Relaxed structures: amorphous SiO2/HfO2 with an oxide layer of 75% Dy and 25% Ho

Each slab has the added oxide between SiO2 below and HfO2 above. Learned potentials melted, quenched and relaxed it. DFT then relaxed only its middle, for up to 12 steps.

A slab (Dy6Hf24Ho2O108Si24), relaxed in r2SCAN:
164
Lattice="10.5 0 0 0 10.5 0 0 0 29" pbc="T T F"
O 3.771 7.743 5.189
O 9.585 5.311 5.292
O 9.465 2.635 5.415
O 9.933 0.17 5.467
O 1.26 6.575 5.466
O 5.697 9.625 5.47
O 1.648 9.165 5.567
O 7.476 1.032 5.83
O 9.752 8.157 5.846
Si 2.315 7.725 5.885
Si 10.224 6.617 6.03
O 6.062 6.858 5.96
Si 5.131 8.196 5.976
Si 9.016 1.282 6.183
O 4.958 1.707 6.166
Si 9.757 3.975 6.221
Si 0.182 9.459 6.183
Si 6.038 0.501 6.292
O 5.662 4.224 6.534
O 0.708 3.971 6.938
Si 4.71 3.021 7.104
O 3.136 3.356 7.132
Si 5.891 5.716 7.134
O 8.655 4.036 7.409
O 2.402 7.455 7.495
O 4.741 8.423 7.547
O 9.818 6.382 7.602
O 9.345 1.273 7.804
O 0.458 9.829 7.759
O 6.136 0.165 7.852
Si 1.774 3.389 8.003
O 4.539 5.926 8.026
O 7.151 5.95 8.123
Si 8.667 5.42 8.243
Si 3.788 7.325 8.302
O 1.317 1.88 8.434
Si 0.189 0.711 8.592
O 5.104 2.772 8.649
O 1.914 4.499 9.166
Si 6.282 0.276 9.448
O 9.061 5.021 9.758
O 3.629 7.661 9.841
O 7.394 1.282 9.972
O 4.831 0.76 10.114
Si 4.578 2.35 10.142
O 0.034 0.356 10.16
O 6.448 9.35 10.262
O 3.027 2.631 10.496
Si 2.157 3.99 10.682
O 2.321 9.745 10.92
Si 9.79 4.712 11.146
O 0.615 3.678 11.179
Si 3.205 8.421 11.178
O 5.397 3.077 11.387
Si 0.84 10.225 11.445
O 10.313 6.164 11.648
O 2.828 5.013 11.662
Si 6.056 9.355 11.834
Ho 7.43 2.057 11.927
O 0.049 8.842 11.928
O 2.221 7.414 11.991
O 4.566 8.675 12.043
O 8.898 3.773 12.109
Si 0.611 7.388 12.344
O 5.859 5.5 12.399
O 6.179 0.287 12.634
O 0.931 0.757 12.643
Si 5.397 4.037 12.811
O 7.055 8.523 12.81
Dy 10.438 2.54 13.288
O 8.586 1.062 13.542
O 6.563 3.253 13.639
Hf 2.692 5.472 13.613
O 4.115 4.063 13.785
O 0.767 6.964 13.889
Dy 5.83 7.015 13.876
O 1.407 3.977 14.137
Hf 7.356 10.192 14.314
O 3.792 6.9 14.382
O 5.678 8.958 15.121
O 9.582 3.146 15.245
O 8.593 8.696 15.157
Dy 7.511 3.101 15.606
Dy 1.187 8.021 15.743
O 6.771 1.007 15.757
O 7.058 6.448 15.795
O 3.013 9.31 15.941
Si 8.377 7.396 16.057
Dy 0.775 4.104 16.162
O 2.049 6.005 16.228
Si 4.549 8.864 16.246
O 9.752 6.511 16.252
Dy 2.782 0.711 17.309
O 4.596 7.537 17.289
O 4.931 10.04 17.348
O 0.714 10.061 17.332
O 1.009 2.179 17.541
O 6.707 4.235 17.516
O 4.654 2.042 17.677
O 8.188 2.164 17.673
O 8.107 7.661 17.681
O 8.219 10.213 17.699
Hf 6.44 0.947 17.851
O 1.076 7.578 17.896
O 2.734 4.104 17.966
O 9.897 4.258 18.035
Hf 6.422 6.185 17.985
Hf 9.851 0.896 18.055
Hf 2.788 6.158 18.122
Hf 9.909 6.27 18.357
O 4.704 5.437 18.825
Hf 4.485 3.412 19.099
Hf 8.12 3.587 19.137
O 8.059 5.581 19.129
O 2.741 10.166 19.135
O 1.139 5.482 19.233
Hf 1.141 3.471 19.261
Ho 4.614 8.939 19.309
Hf 1.124 9.015 19.311
Hf 8.065 9.02 19.34
O 6.437 10.252 19.5
O 9.909 10.184 19.632
O 9.856 2.377 19.74
O 6.362 2.534 19.659
O 6.419 7.592 19.664
O 2.844 2.446 19.832
O 2.842 7.578 19.753
O 9.797 7.659 19.824
O 1.101 3.581 21.439
O 4.606 3.58 21.433
O 8.105 3.581 21.436
O 1.106 8.832 21.449
O 4.607 8.833 21.45
O 8.109 8.835 21.451
O 1.105 1.054 21.637
O 4.605 1.053 21.636
O 8.105 1.054 21.644
O 1.107 6.306 21.637
O 4.607 6.306 21.632
O 8.106 6.309 21.638
Hf 2.855 2.17 21.919
Hf 6.355 2.169 21.921
Hf 9.854 2.172 21.925
Hf 2.857 7.423 21.93
Hf 6.356 7.424 21.93
Hf 9.857 7.424 21.931
Hf 1.105 4.835 23.023
Hf 4.605 4.833 23.018
Hf 8.104 4.833 23.021
Hf 1.105 10.088 23.032
Hf 4.605 10.087 23.033
Hf 8.105 10.086 23.036
O 2.856 3.542 23.389
O 6.354 3.539 23.39
O 9.852 3.541 23.396
O 2.855 8.794 23.403
O 6.357 8.791 23.405
O 9.858 8.793 23.407
O 2.855 0.737 23.454
O 6.352 0.735 23.457
O 9.856 0.737 23.458
O 2.857 5.982 23.451
O 6.353 5.98 23.451
O 9.855 5.982 23.451

A slab (Dy6Hf24Ho2O108Si24), relaxed in r2SCAN:
164
Lattice="10.5 0 0 0 10.5 0 0 0 29" pbc="T T F"
O 0.125 0.099 5.108
O 0.422 7.996 5.166
O 2.744 9.601 5.315
O 8.546 9.056 5.412
O 8.246 1.367 5.533
Si 1.164 9.407 5.574
O 7.656 3.997 5.717
O 8.871 6.288 5.675
Si 9.131 0.048 5.815
Si 9.46 7.758 5.896
O 4.395 0.877 6.265
O 6.388 6.367 6.252
O 4.925 8.612 6.33
Si 7.792 2.586 6.522
Si 7.702 5.45 6.451
Si 3.871 9.848 6.5
O 3.899 6.18 6.972
Si 5.206 7.167 7.013
O 3.931 3.467 7.076
O 6.352 2.299 7.176
O 1.158 9.436 7.186
Si 4.771 2.083 7.308
O 9.299 10.493 7.444
O 9.624 7.905 7.531
O 8.867 2.793 7.733
Si 3.706 4.853 7.908
Si 10.282 9.322 7.992
O 7.91 5.144 8.057
O 3.472 9.816 8.088
O 2.251 5.004 8.607
O 5.641 7.363 8.578
O 4.45 1.598 8.821
Si 8.786 3.986 8.844
O 4.794 4.947 9.112
O 10.32 4.302 9.286
Si 3.953 0.182 9.38
O 10.418 9.441 9.573
Si 1.175 5.017 9.768
Si 5.122 6.402 9.782
O 8.031 3.522 10.207
O 0.692 6.506 10.23
O 5.091 9.928 10.211
O 2.704 0.235 10.451
O 3.868 7.039 10.552
O 6.204 6.089 11.002
Dy 0.598 0.141 11.11
O 1.953 4.365 11.069
O 9.584 1.696 11.443
Ho 3.823 8.947 11.494
Si 8.395 2.735 11.585
Si 0.738 7.21 11.649
O 1.54 8.592 11.803
O 7.015 2.051 12.224
Si 2.56 4.973 12.443
O 9.782 7.301 12.414
Si 5.587 6.027 12.486
O 4.152 5.283 12.616
O 8.737 3.886 12.74
O 1.678 6.327 12.712
O 5.444 7.61 13.027
O 6.555 10.064 13.062
O 0.106 10.079 13.313
Si 6.92 1.099 13.52
O 6.57 5.242 13.52
O 2.293 3.947 13.627
O 3.582 9.653 13.571
Si 9.237 7.323 13.943
Si 6.356 8.687 13.872
O 0.582 2.062 13.963
Si 7.997 4.575 13.982
O 7.809 8.044 14.121
Si 10.088 0.776 14.205
O 8.438 1.123 14.213
Dy 1.843 8.327 14.187
O 9.014 5.777 14.515
O 5.801 1.505 14.648
Si 1.787 2.872 14.691
O 10.328 7.869 14.987
O 3.151 2.043 15.096
Hf 3.851 0.181 15.203
O 7.639 3.64 15.261
O 5.64 9.065 15.304
O 2.233 6.484 15.442
O 10.148 0.587 15.823
O 2.195 9.786 15.78
Dy 5.431 3.491 15.876
O 1.301 3.534 16.067
O 5.625 5.63 16.423
Dy 0.185 6.19 16.514
Dy 8.642 1.947 16.633
Dy 3.359 6.105 17.148
Ho 0.47 9.627 17.209
O 4.341 0.168 17.29
Hf 5.901 9.249 17.311
O 7.002 0.435 17.357
O 9.525 7.913 17.514
O 3.8 3.784 17.631
O 8.989 5.098 17.624
O 1.654 7.676 17.642
O 6.48 3.57 17.866
Hf 7.036 5.569 17.868
O 4.402 7.908 17.854
O 10.168 2.758 17.981
Hf 1.757 3.022 18.046
O 1.271 4.943 18.221
O 9.222 0.458 18.296
O 6.939 7.67 18.367
O 1.726 0.874 18.461
Hf 3.871 0.538 19.253
Hf 7.323 0.661 19.358
Hf 4.917 3.649 19.35
Hf 9.988 4.522 19.401
O 5.611 5.603 19.377
Hf 9.022 7.793 19.38
O 5.603 9.694 19.397
O 5.594 1.771 19.49
Hf 1.654 7.761 19.565
O 0.291 9.281 19.556
Hf 10.45 1.141 19.671
Hf 5.05 7.567 19.675
O 3.25 2.508 19.842
O 0.15 6.472 19.758
O 3.221 6.434 19.891
O 8.434 2.267 20.028
O 0.752 2.949 20.019
O 8.251 5.888 19.954
O 3.082 9.322 20.029
O 8.126 9.474 20.116
O 4.375 0.745 21.636
O 9.627 0.746 21.648
O 9.626 4.249 21.649
O 4.375 4.252 21.641
O 4.374 7.745 21.638
O 9.627 7.743 21.648
O 1.848 0.745 21.834
O 7.099 0.746 21.838
O 1.845 4.249 21.829
O 7.1 4.247 21.838
O 1.845 7.742 21.834
O 7.099 7.747 21.841
Hf 2.964 2.498 22.116
Hf 8.217 2.496 22.129
Hf 2.965 5.996 22.121
Hf 8.217 5.998 22.132
Hf 2.963 9.494 22.118
Hf 8.215 9.497 22.13
Hf 0.382 0.744 23.229
Hf 5.625 0.745 23.223
Hf 0.383 4.245 23.23
Hf 5.629 4.247 23.226
Hf 0.38 7.743 23.233
Hf 5.624 7.746 23.227
O 1.53 2.498 23.645
O 4.332 2.497 23.59
O 6.773 2.496 23.65
O 9.587 2.496 23.603
O 4.331 6.005 23.599
O 9.584 6.002 23.609
O 4.332 9.498 23.591
O 9.588 9.498 23.602
O 1.529 5.991 23.652
O 6.773 5.995 23.654
O 1.53 9.493 23.651
O 6.774 9.497 23.654

A slab (Dy6Hf24Ho2O108Si24), relaxed in r2SCAN:
164
Lattice="10.5 0 0 0 10.5 0 0 0 29" pbc="T T F"
O 7.008 1.477 5.249
O 7.602 4.289 5.282
O 7.91 9.407 5.335
O 3.692 1.853 5.45
O 8.846 6.849 5.508
O 3.615 4.779 5.55
O 2.352 7.379 5.625
O 5.194 10.15 5.653
O 0.074 8.82 5.858
Si 6.789 10.482 5.894
Si 7.038 2.917 6.019
O 2.514 9.981 5.952
Si 9.007 8.393 6.061
Si 3.836 0.393 6.203
Si 3.943 3.288 6.204
Si 7.943 5.652 6.155
Si 1.629 8.667 6.346
Si 2.973 6.073 6.372
O 6.534 6.389 6.467
O 5.534 3.272 6.56
O 1.665 5.462 7.124
O 8.116 2.613 7.185
O 2.869 3.189 7.434
O 4.109 6.675 7.378
O 8.678 5.124 7.519
O 6.96 10.434 7.515
O 0.127 3.354 7.737
O 8.649 8.45 7.659
O 3.984 0.674 7.809
Si 5.672 6.67 7.798
Si 1.584 4.051 7.902
Si 9.042 3.619 8.033
O 1.655 8.47 7.972
Si 7.398 9.168 8.435
O 6.181 8.06 8.494
O 5.913 5.393 8.766
Si 3.705 0.585 9.407
O 8.344 3.813 9.503
O 1.745 4.138 9.485
Si 1.585 9.015 9.487
O 0.254 10.019 9.642
O 3.028 9.644 9.703
O 7.987 9.766 9.807
Si 7.007 4.795 9.926
O 2.69 1.634 10.059
O 5.137 0.507 10.208
O 0.23 5.893 10.616
Si 9.401 9.76 10.602
O 6.152 3.663 10.749
O 1.429 8.071 10.781
Si 1.482 4.877 10.867
O 7.433 6.016 10.863
Dy 0.945 1.703 11.236
O 2.874 5.604 11.293
O 9.403 8.241 11.25
Si 0.211 7.257 11.497
O 9.578 0.385 11.719
Si 5.352 0.251 11.787
O 0.982 3.786 11.95
Si 5.876 3.281 12.281
O 6.393 9.618 12.26
Dy 7.05 7.403 12.448
O 5.831 1.658 12.524
O 3.962 10.396 12.523
Si 3.884 5.531 12.572
O 4.475 3.994 12.698
O 4.955 6.726 12.735
O 1.459 0.504 12.944
O 0.271 6.901 13.041
O 6.975 3.827 13.305
Si 2.791 10.321 13.616
O 2.92 5.644 13.879
Dy 10.077 10.231 14.028
Dy 0.7 4.988 14.059
O 7.999 6.12 14.107
O 8.273 8.733 14.074
O 2.469 8.876 14.167
O 2.181 3.233 14.423
O 9.351 3.76 14.398
Si 7.923 4.523 14.409
O 8.487 1.028 14.487
Ho 6.781 10.286 14.47
O 3.13 0.828 14.877
Dy 3.82 7.416 15.061
O 5.088 5.528 15.348
O 5.417 8.817 15.31
Si 2.038 1.924 15.36
O 0.532 1.422 15.608
Hf 3.524 4.306 15.639
Hf 8.908 7.423 15.584
O 10.241 5.936 15.782
O 10.319 8.931 15.808
O 7.401 4.245 15.953
Ho 8.845 2.281 16.127
O 2.233 5.557 16.263
O 7.293 10.29 16.721
O 2.511 2.594 16.792
O 7.26 7.216 16.777
Hf 6.123 5.488 17.1
Hf 5.866 9.039 17.308
O 4.65 4.057 17.375
O 4.65 7.163 17.437
O 4.673 0.09 17.515
O 9.825 0.524 17.625
O 10.294 3.697 17.578
O 9.662 7.358 17.648
Hf 0.667 5.809 17.669
Hf 0.327 9.17 17.756
Hf 0.841 1.878 18.086
O 1.722 7.639 18.095
O 1.822 10.491 18.137
O 7.793 2.445 18.159
O 7.479 5.403 18.759
O 2.256 5.222 18.882
Dy 8.155 0.359 18.976
O 7.099 8.803 19.027
Hf 3.6 0.406 19.081
Hf 3.648 3.725 19.134
Hf 8.824 3.813 19.113
Hf 3.45 7.073 19.078
Hf 8.366 7.267 19.161
O 2.286 2.19 19.374
O 9.982 5.594 19.522
O 4.262 8.956 19.55
O 9.788 9.011 19.531
O 4.799 2.029 19.613
O 9.981 2.113 19.65
O 4.708 5.516 19.622
O 3.481 0.281 21.238
O 8.731 0.264 21.237
O 3.482 3.775 21.231
O 8.731 3.765 21.232
O 3.481 7.284 21.234
O 8.731 7.268 21.235
O 0.76 0.275 21.433
O 6.01 0.273 21.43
O 0.76 3.772 21.433
O 6.01 3.772 21.427
O 0.758 7.277 21.434
O 6.01 7.276 21.429
Hf 4.895 2.023 21.716
Hf 10.146 2.022 21.718
Hf 4.898 5.524 21.712
Hf 10.148 5.521 21.718
Hf 4.894 9.025 21.72
Hf 10.144 9.024 21.721
Hf 2.231 0.277 22.824
Hf 7.48 0.268 22.821
Hf 2.236 3.775 22.819
Hf 7.483 3.767 22.817
Hf 2.233 7.278 22.821
Hf 7.481 7.268 22.82
O 1.085 2.027 23.249
O 3.529 2.03 23.193
O 6.334 2.021 23.244
O 8.775 2.016 23.19
O 1.091 5.527 23.244
O 3.531 5.527 23.185
O 6.338 5.521 23.241
O 8.78 5.512 23.19
O 3.526 9.029 23.195
O 6.333 9.02 23.248
O 8.775 9.013 23.195
O 1.083 9.029 23.25

A slab (Dy6Hf24Ho2O108Si24), relaxed in r2SCAN:
164
Lattice="10.5 0 0 0 10.5 0 0 0 29" pbc="T T F"
O 0.666 5.363 5.091
O 9.705 2.914 5.173
O 4.953 0.424 5.531
O 2.442 7.147 5.46
O 10.183 0.298 5.6
O 7.594 1.298 5.611
O 0.193 8.203 5.697
O 2.316 9.972 5.697
Si 9.18 1.547 5.949
Si 10.303 4.247 5.906
O 4.221 5.457 5.939
Si 0.956 6.766 5.914
O 5.508 2.968 6.066
Si 6.073 1.426 6.213
O 6.653 5.391 6.204
O 4.506 8.368 6.159
Si 0.749 9.684 6.163
Si 3.874 9.891 6.234
O 9.153 5.271 6.365
Si 3.725 6.947 6.396
Si 5.353 4.503 6.583
O 0.578 3.699 7.227
Si 7.882 5.614 7.21
O 9.308 1.839 7.548
O 0.909 6.389 7.513
O 6.154 0.969 7.779
O 0.769 9.697 7.796
O 3.804 10.355 7.798
O 7.91 7.113 7.86
O 3.369 6.848 7.993
O 5.13 4.514 8.205
Si 10.492 2.656 8.323
O 7.689 4.542 8.431
Si 4.909 0.551 8.748
O 1.204 1.643 8.701
Si 2.011 6.292 8.699
Si 0.849 0.114 9.105
Si 6.346 4.442 9.357
O 1.472 4.973 9.435
O 9.932 3.482 9.612
Si 7.901 6.806 9.567
O 5.637 9.946 9.673
O 4.219 1.557 9.808
O 9.99 0.2 10.006
O 9.388 6.124 9.99
O 2.005 7.354 9.959
O 6.625 5.899 10.066
O 2.014 10.036 10.056
Si 10.479 4.898 10.186
O 6.363 3.256 10.389
O 4.662 7.672 10.447
O 7.457 8.184 10.354
Si 5.895 8.727 10.668
Si 3.203 7.4 11.047
O 2.9 3.347 11.055
Si 3.777 2.003 11.303
Si 9.933 0.558 11.617
O 0.651 4.821 11.702
Si 2.026 9.989 11.662
O 3.169 5.954 11.773
Si 2.313 4.586 11.927
O -0.001 1.981 12.025
O 2.925 0.778 12.1
O 2.869 8.642 12.108
O 8.416 0.378 12.161
O 5.87 9.157 12.209
Dy 7.124 2.398 12.262
O 0.52 9.949 12.261
O 4.861 2.264 12.482
O 8.589 4.012 12.519
O 8.48 6.755 13.051
Dy 7.991 8.857 13.184
O 2.285 4.097 13.443
Si 8.2 5.255 13.505
Dy 0.179 3.332 13.617
O 6.651 5.071 13.957
Ho 4.391 9.279 14.052
O 6.901 2.36 14.501
Dy 3.864 2.606 14.551
O 6.471 9.238 14.643
O 9.214 4.782 14.799
O 4.387 7.232 14.8
O 1.759 2.168 14.939
O 2.074 8.66 15.069
O 9.274 9.11 15.083
O 4.046 0.508 15.418
O 4.052 4.546 15.546
Hf 5.549 5.806 15.458
O 9.901 2.081 15.562
Hf 8.003 2.35 16.035
Hf 0.444 8.921 16.092
O 7.486 6.649 16.239
Dy 2.725 6.691 16.194
Si 0.898 1.866 16.265
O 0.333 6.854 16.308
Ho 7.319 8.924 16.466
Hf 9.177 5.763 16.629
O 1.092 0.343 16.827
O 7.749 0.643 16.954
O 8.565 3.849 17.317
O 4.89 6.423 17.298
O 1.281 3.005 17.389
Dy 3.444 10.452 17.443
O 2.347 8.412 17.663
O 5.483 9.458 17.702
O 5.711 3.788 17.884
O 9.075 8.972 17.957
O 2.132 5.711 18.492
O 3.653 1.828 18.672
O 9.316 5.926 18.666
Hf 8.427 0.394 18.809
O 9.773 1.744 18.965
Hf 2.09 3.802 19.026
Hf 5.533 5.555 18.963
O 6.894 7.068 19.178
Hf 8.951 3.557 19.326
O 7.173 1.79 19.394
Hf 5.332 2.61 19.383
Hf 2.278 7.62 19.468
Hf 8.972 7.679 19.498
Hf 5.489 8.56 19.464
O 4.221 6.929 19.74
O 0.368 8.341 19.815
O 0.334 4.103 19.945
O 4.013 4.213 19.909
O 3.661 9.413 19.869
O 7.167 4.377 19.978
O 7.399 9.471 19.969
O 5.555 2.949 21.58
O 2.053 2.952 21.585
O 9.054 2.953 21.58
O 2.061 8.202 21.567
O 5.555 8.2 21.578
O 9.055 8.203 21.571
O 2.059 0.232 21.764
O 5.56 0.228 21.776
O 9.057 0.23 21.771
O 2.061 5.477 21.769
O 5.558 5.477 21.77
O 9.058 5.48 21.768
Hf 0.308 9.617 22.05
Hf 0.307 4.365 22.064
Hf 3.809 4.361 22.064
Hf 7.308 4.363 22.059
Hf 3.808 9.614 22.056
Hf 7.309 9.615 22.061
Hf 2.057 1.697 23.165
Hf 5.559 1.7 23.166
Hf 9.058 1.701 23.164
Hf 5.559 6.948 23.16
Hf 2.061 6.954 23.153
Hf 9.059 6.953 23.156
O 0.301 2.997 23.541
O 3.808 2.993 23.54
O 7.306 2.994 23.535
O 0.309 8.248 23.52
O 3.803 8.246 23.53
O 7.311 8.243 23.533
O 0.31 0.553 23.581
O 3.804 0.551 23.584
O 7.311 0.551 23.592
O 0.31 5.808 23.583
O 3.81 5.803 23.585
O 7.309 5.801 23.584

A slab (Dy6Hf24Ho2O108Si24), relaxed in r2SCAN:
164
Lattice="10.5 0 0 0 10.5 0 0 0 29" pbc="T T F"
O 9.567 7.525 5.076
O 6.724 8.22 5.055
O 1.742 6.793 5.532
O 4.538 7.1 5.576
Si 8.147 7.855 5.844
Si 5.357 8.448 5.993
Si 0.199 6.823 6.055
O 7.968 3.675 6.225
O 10.166 5.298 6.304
Si 3.17 6.574 6.304
O 4.016 9.436 6.335
O 6.979 1.038 6.517
O 5.403 3.307 6.505
O 3.407 5.007 6.556
O 8.493 9.266 6.626
O 7.877 6.436 6.689
Si 6.842 2.643 6.853
Si 8.683 5.002 6.91
Si 7.304 10.127 7.338
O 6.141 8.973 7.35
Si 4.506 4.257 7.472
O 0.11 7.643 7.457
O 3.148 7.397 7.709
Si 3.329 9.028 7.784
O 1.824 9.548 8.033
O 5.345 5.358 8.385
O 6.963 2.756 8.463
O 3.683 3.305 8.483
O 8.854 4.557 8.484
Si 0.592 8.653 8.62
O 7.638 0.006 8.864
O 9.391 1.949 9.11
O 4.172 9.455 9.1
O 10.077 9.801 9.104
Si 8.347 3.303 9.386
Si 8.998 0.438 9.578
Si 3.156 3.856 9.942
Si 5.795 5.093 9.946
O 1.069 7.775 9.874
O 2.048 4.966 10.185
O 6.218 6.595 10.417
O 7.111 4.183 10.454
O 2.415 2.581 10.695
O 4.541 4.39 10.688
Si 4.255 9.328 10.69
O 9.258 3.595 10.898
O 8.405 0.351 11.125
O 3.485 7.911 11.139
O 5.785 9.591 11.221
O 3.259 10.475 11.186
Si 1.886 7.635 11.256
O 8.006 8.386 11.642
Si 7.05 7.014 11.723
Si 2.874 1.421 11.767
O 8.343 6.015 11.902
Si 7.277 9.925 11.885
Dy 0.944 4.203 11.965
Si 8.278 4.32 12.013
O 0.984 6.519 12.08
O 1.258 8.887 12.169
O 1.381 1.118 12.442
O 4.086 1.999 12.547
Hf 9.881 7.817 12.659
O 6.105 7.168 12.948
O 7.237 3.714 13.148
Si 1.066 10.205 13.195
O 9.511 4.255 13.27
O 9.978 9.834 13.415
O 7.165 10.208 13.439
O 2.164 4.015 13.744
Dy 4.521 3.385 14.112
O 9.583 7.184 14.32
Si 8.42 3.675 14.444
O 5.117 5.362 14.544
Si 5.447 6.889 14.461
O 4.233 7.979 14.491
O 1.939 10.059 14.493
O 8.732 2.177 14.872
Dy 5.444 9.856 14.942
O 4.891 1.471 15.12
Ho 8.941 0.126 15.319
Si 1.945 4.585 15.309
O 2.007 6.182 15.315
O 6.592 7.467 15.466
O 7.968 4.68 15.625
Ho 2.291 8.239 15.701
O 3.258 3.797 16.026
O 0.582 4.073 16.051
Dy 8.553 6.928 16.19
O 7.159 10.017 16.264
O 10.301 9.031 16.383
O 3.841 9.651 16.535
Dy 3.603 1.467 16.747
O 5.152 2.889 17.827
O 9.021 2.921 17.91
Dy 7.138 4.118 17.861
O 9.147 5.566 17.915
O 2.016 2.806 18.007
Hf 0.222 4.052 18.05
O 5.232 5.503 18.03
O 2.04 8.192 17.964
O 1.957 0.23 18.137
O 9.024 0.237 18.055
O 1.906 5.414 18.142
O 5.269 0.388 18.177
Hf 7.122 9.716 18.227
Hf 3.607 4.216 18.324
O 8.285 8.042 18.292
Hf 0.268 9.5 18.282
O 5.63 8.37 18.632
Hf 3.748 9.374 18.586
Hf 8.954 1.678 19.554
Hf 5.282 6.666 19.633
Hf 9.022 6.66 19.616
Hf 1.857 6.794 19.584
O 0.123 7.978 19.618
Hf 1.875 1.614 19.686
Hf 5.411 1.74 19.665
O 7.143 2.778 19.655
O 0.191 2.775 19.777
O 3.658 2.784 19.883
O 3.573 7.878 19.942
O 7.187 0.213 20.041
O 7.162 5.756 19.985
O 0.167 0.239 20.073
O 3.624 0.216 20.139
O 3.634 5.41 20.08
O 0.149 5.454 20.069
O 1.904 6.638 21.749
O 8.9 6.643 21.749
O 1.896 1.388 21.757
O 5.407 1.389 21.754
O 8.901 1.395 21.754
O 5.399 6.64 21.752
O 1.902 4.108 21.945
O 5.4 4.111 21.942
O 8.901 4.115 21.949
O 1.899 9.361 21.947
O 8.899 9.365 21.945
O 5.4 9.362 21.951
Hf 0.152 5.227 22.232
Hf 3.651 5.226 22.233
Hf 7.15 5.229 22.232
Hf 0.149 10.48 22.238
Hf 3.65 10.475 22.237
Hf 7.15 10.481 22.239
Hf 1.9 2.641 23.34
Hf 5.401 2.643 23.336
Hf 8.9 2.642 23.341
Hf 1.899 7.888 23.335
Hf 5.399 7.889 23.338
Hf 8.899 7.893 23.334
O 0.148 1.347 23.715
O 3.652 1.346 23.707
O 7.154 1.348 23.715
O 0.152 6.596 23.703
O 3.65 6.594 23.707
O 7.149 6.597 23.706
O 0.151 3.79 23.764
O 3.651 3.788 23.762
O 7.148 3.791 23.761
O 0.148 9.038 23.762
O 3.647 9.036 23.766
O 7.15 9.039 23.764

A slab (Dy6Hf24Ho2O108Si24), relaxed in r2SCAN:
164
Lattice="10.5 0 0 0 10.5 0 0 0 29" pbc="T T F"
O 8.241 4.316 5.178
O 5.349 4.508 5.311
O 0.232 5.026 5.297
O 10.277 2.437 5.699
O 2.716 5.594 5.711
O 0.695 7.567 5.768
Si 9.689 3.949 5.883
O 0.072 10.287 5.946
Si 6.854 4.629 5.993
O 8.18 1.117 6.14
Si 1.188 6.043 6.115
O 2.595 9.152 6.127
Si 3.985 4.705 6.236
O 5.634 1.477 6.359
Si 0.996 9.025 6.434
Si 9.772 1.103 6.498
O 3.477 3.138 6.475
O 6.851 6.189 6.503
O 5.046 8.304 6.939
Si 7.044 1.832 7.055
O 6.988 3.467 7.144
Si 4.295 1.884 7.172
Si 3.743 9.258 7.276
Si 5.669 6.847 7.442
O 3.729 0.395 7.489
O 9.613 4.097 7.511
O 4.532 5.652 7.487
O 0.929 5.877 7.726
O 0.747 9.041 8.045
O 9.845 1.242 8.149
Si 10.188 5.199 8.549
O 7.288 1.22 8.551
O 4.702 2.615 8.556
O 3.22 8.6 8.669
O 8.946 6.193 8.834
O 6.398 7.083 8.867
Si 8.691 0.89 9.262
Si 1.744 8.734 9.295
O 8.47 9.781 9.509
Si 7.658 6.454 9.726
O 2.78 3.879 9.944
O 0.212 4.545 9.911
Si 4.223 3.066 10.061
O 1.351 7.38 10.112
O 5.221 4.249 10.5
O 1.872 9.89 10.464
O 7.579 5.065 10.565
O 8.833 1.623 10.671
Si 1.476 4.171 10.813
O 7.906 7.599 10.825
Si 7.687 9.205 10.796
O 4.217 1.986 11.242
O 6.2 9.502 11.286
Si 6.38 4.587 11.533
Si 2.117 7.019 11.51
O 3.68 7.142 11.451
O 1.103 2.835 11.618
O 1.559 5.48 11.931
Si 2.199 9.757 12.044
O 8.69 9.661 12.057
O 5.985 5.845 12.486
O 6.719 3.359 12.613
Ho 5.195 8.055 12.648
O 1.661 8.266 12.569
Dy 8.302 1.588 12.696
O 3.652 9.966 12.712
O 1.123 0.288 12.812
O 9.699 7.201 12.934
Si 1.064 1.963 12.966
Si 8.776 8.456 13.183
Dy 4.722 1.476 13.271
O 10.147 2.312 13.647
O 2.47 2.256 13.711
O 7.263 8.119 13.695
Dy 0.006 5.6 13.982
O 6.83 0.64 14.124
Dy 5.836 4.924 14.413
O 9.247 9.45 14.44
O 4.172 6.356 14.54
O 4.581 3.245 14.856
O 8.53 5.349 14.946
Ho 0.868 9.622 14.909
O 5.33 8.96 15.177
O 1.88 4.595 15.283
O 0.743 7.169 15.329
Hf 7.282 9.533 15.29
O 4.038 0.712 15.553
Hf 2.745 2.716 15.667
O 2.755 8.675 15.67
O 1.331 1.098 15.847
Hf 2.704 6.417 15.781
Si 4.052 9.618 15.914
Si 8.045 6.152 16.247
O 8.188 7.753 16.347
O 6.525 5.609 16.562
O 10.34 9.815 16.962
O 7.272 10.242 17.202
O 1.505 2.946 17.548
O 4.02 2.871 17.525
O 3.862 5.929 17.455
Dy 10.424 7.749 17.495
Hf 0.284 1.13 17.628
O 6.66 2.895 17.629
O 9.024 5.792 17.576
O 1.292 6.007 17.645
O 4.215 9.672 17.554
Dy 5.473 1.076 17.733
O 9.461 2.754 17.656
Hf 5.393 4.471 17.931
Hf 0.199 4.396 18.171
O 1.732 8.168 18.792
O 1.753 0.798 18.944
Hf 8.031 2.714 19.128
Hf 7.93 9.806 19.135
Hf 2.815 2.697 19.194
Hf 2.762 6.289 19.16
O 6.856 8.077 19.212
Hf 3.044 9.589 19.206
O 6.836 4.731 19.299
Hf 7.891 6.46 19.328
O 9.43 0.866 19.443
O 6.882 0.977 19.465
O 9.404 7.942 19.521
O 4.159 1.027 19.615
O 1.636 4.429 19.59
O 4.182 4.44 19.616
O 9.394 4.396 19.703
O 4.053 7.866 19.721
O 3.011 2.709 21.292
O 8.26 2.702 21.293
O 3.009 6.204 21.292
O 8.259 6.206 21.292
O 3.008 9.702 21.291
O 8.259 9.705 21.293
O 0.29 2.704 21.488
O 5.538 2.704 21.49
O 0.288 6.2 21.489
O 5.538 6.205 21.487
O 0.286 9.702 21.489
O 5.539 9.705 21.489
Hf 4.427 0.953 21.773
Hf 9.675 0.954 21.775
Hf 4.424 4.455 21.775
Hf 9.675 4.451 21.775
Hf 4.424 7.955 21.774
Hf 9.674 7.951 21.774
Hf 1.762 2.703 22.878
Hf 7.012 2.703 22.879
Hf 1.762 6.201 22.878
Hf 7.01 6.204 22.877
Hf 1.761 9.702 22.876
Hf 7.013 9.704 22.88
O 3.059 0.955 23.244
O 8.309 0.957 23.25
O 8.306 4.455 23.247
O 3.059 7.953 23.249
O 0.617 0.954 23.301
O 5.867 0.953 23.304
O 0.615 4.452 23.305
O 3.058 4.457 23.25
O 5.865 4.455 23.302
O 0.618 7.952 23.299
O 5.867 7.956 23.301
O 8.31 7.954 23.25
